Relaxed crystal structures

RbC2H (P4/nmm), relaxed in r2SCAN+rVV10:
{"group": "P4/nmm", "origin": 2, "cell": {"a": 4.423, "c": 8.647}, "sites": [["Rb", "2c", 0.25, 0.25, 0.8286], ["C", "2c", 0.25, 0.25, 0.1932], ["C", "2c", 0.25, 0.25, 0.336], ["H", "2c", 0.25, 0.25, 0.4597]]}

Rb2PdH4 (I4/mmm), relaxed in r2SCAN+rVV10:
{"group": "I4/mmm", "cell": {"a": 5.999, "c": 8.015}, "sites": [["Pd", "2a", 0, 0, 0], ["Rb", "4d", 0, 0.5, 0.25], ["H", "8h", 0.1942, 0.1942, 0]]}

Rb2O2·2H2O (Immm), relaxed in r2SCAN+rVV10:
{"group": "Immm", "cell": {"a": 3.938, "b": 7.728, "c": 7.889}, "sites": [["Rb", "4h", 0, 0.2319, 0.5], ["O", "4i", 0, 0, 0.0939], ["O", "4j", 0.5, 0, 0.3013], ["H", "8m", 0.3054, 0, 0.2175]]}

Rb2(NO2)(OH)·H2O (Pm), relaxed in r2SCAN+rVV10:
{"group": "Pm", "cell": {"a": 6.168, "b": 3.86, "c": 6.029, "beta": 91.16}, "sites": [["Rb", "1a", 0.994, 0, 0.494], ["Rb", "1a", 0.4823, 0, 1.0037], ["N", "1b", 0.5739, 0.5, 0.5865], ["O", "1b", 0.3726, 0.5, 0.6169], ["O", "1b", 0.6316, 0.5, 0.3881], ["O", "1a", 0.9465, 0, -0.0329], ["O", "1b", 0.1659, 0.5, 0.1596], ["H", "2c", 0.0241, 0.2007, 0.038], ["H", "1b", 0.2619, 0.5, 0.288]]}

Rb2NiH4 (I4/mmm), relaxed in r2SCAN:
{"group": "I4/mmm", "cell": {"a": 5.928, "c": 7.9}, "sites": [["Ni", "2a", 0, 0, 0], ["Rb", "4d", 0, 0.5, 0.25], ["H", "8h", 0.1818, 0.1818, 0]]}

RbO2H (Cmc21), relaxed in r2SCAN+rVV10:
{"group": "Cmc2_1", "cell": {"a": 4.707, "b": 11.174, "c": 4.61}, "sites": [["Rb", "4a", 0, 0.3505, 0], ["O", "4a", 0, 0.1058, 0.8261], ["O", "4a", 0, 0.1104, 0.1473], ["H", "4a", 0, 0.0223, 0.2146]]}

Rb2O2H(OH)·H2O (Pm), relaxed in r2SCAN+rVV10:
{"group": "Pm", "cell": {"a": 5.816, "b": 3.982, "c": 5.843, "beta": 98.55}, "sites": [["Rb", "1a", 0.994, 0, 0.494], ["Rb", "1a", 0.4436, 0, -0.0155], ["O", "1b", 0.3657, 0.5, 0.6206], ["O", "1b", 0.6071, 0.5, 0.5657], ["O", "1a", 0.919, 0, 0.9663], ["O", "1b", 0.1472, 0.5, 0.1597], ["H", "2c", 0.0059, 0.2016, 0.045], ["H", "1b", 0.2357, 0.5, 0.3164], ["H", "1b", 0.6969, 0.5, 0.7192]]}
